Relaxed crystal structures

CaCrO3 (Pnma), relaxed in PBE:
{"group": "Pnma", "cell": {"a": 5.386, "b": 7.408, "c": 5.32}, "sites": [["Ca", "4c", 0.0375, 0.25, 0.9919], ["Cr", "4b", 0, 0, 0.5], ["O", "4c", 0.4902, 0.25, 0.0594], ["O", "8d", 0.2869, 0.0327, 0.7123]]}

CrTiO4 (Cmmm), relaxed in PBE:
{"group": "Cmmm", "cell": {"a": 6.446, "b": 6.479, "c": 2.931}, "sites": [["Cr", "2a", 0, 0, 0], ["Ti", "2c", 0.5, 0, 0.5], ["O", "4g", 0.3014, 0, 0], ["O", "4j", 0, 0.1892, 0.5]]}

Cr2O2(BO3) (C2/c), relaxed in PBE:
{"group": "C2/c", "cell": {"a": 12.381, "b": 4.572, "c": 5.375, "beta": 106.87}, "sites": [["Cr", "8f", 0.1505, 0.2661, 0.7778], ["B", "4e", 0, 0.2372, 0.25], ["O", "4e", 0, 0.541, 0.25], ["O", "8f", 0.0891, 0.0882, 0.418], ["O", "8f", 0.2063, 0.5795, 0.6218]]}

AlCr2O5 (C2/c), relaxed in PBE:
{"group": "C2/c", "cell": {"a": 9.65, "b": 4.921, "c": 6.952, "beta": 111.34}, "sites": [["Cr", "8f", 0.1261, 0.9946, 0.2158], ["Al", "4b", 0, 0.5, 0], ["O", "4e", 0, 0.3123, 0.25], ["O", "8f", 0.082, 0.8337, 0.4477], ["O", "8f", 0.1891, 0.6545, 0.1536]]}

Cr3O2(BO3)2 (P-1), relaxed in PBE:
{"group": "P-1", "cell": {"a": 5.336, "b": 4.672, "c": 5.514, "alpha": 63.81, "beta": 74.89, "gamma": 89.69}, "sites": [["Cr", "1a", 0, 0, 0], ["Cr", "2i", 0.3653, 0.7261, 0.5039], ["B", "2i", 0.1928, 0.3698, 0.2519], ["O", "2i", 0.1945, 0.6738, 0.2391], ["O", "2i", 0.9723, 0.2263, 0.2409], ["O", "2i", 0.4064, 0.2028, 0.2913], ["O", "2i", 0.6928, 0.7192, 0.2568]]}
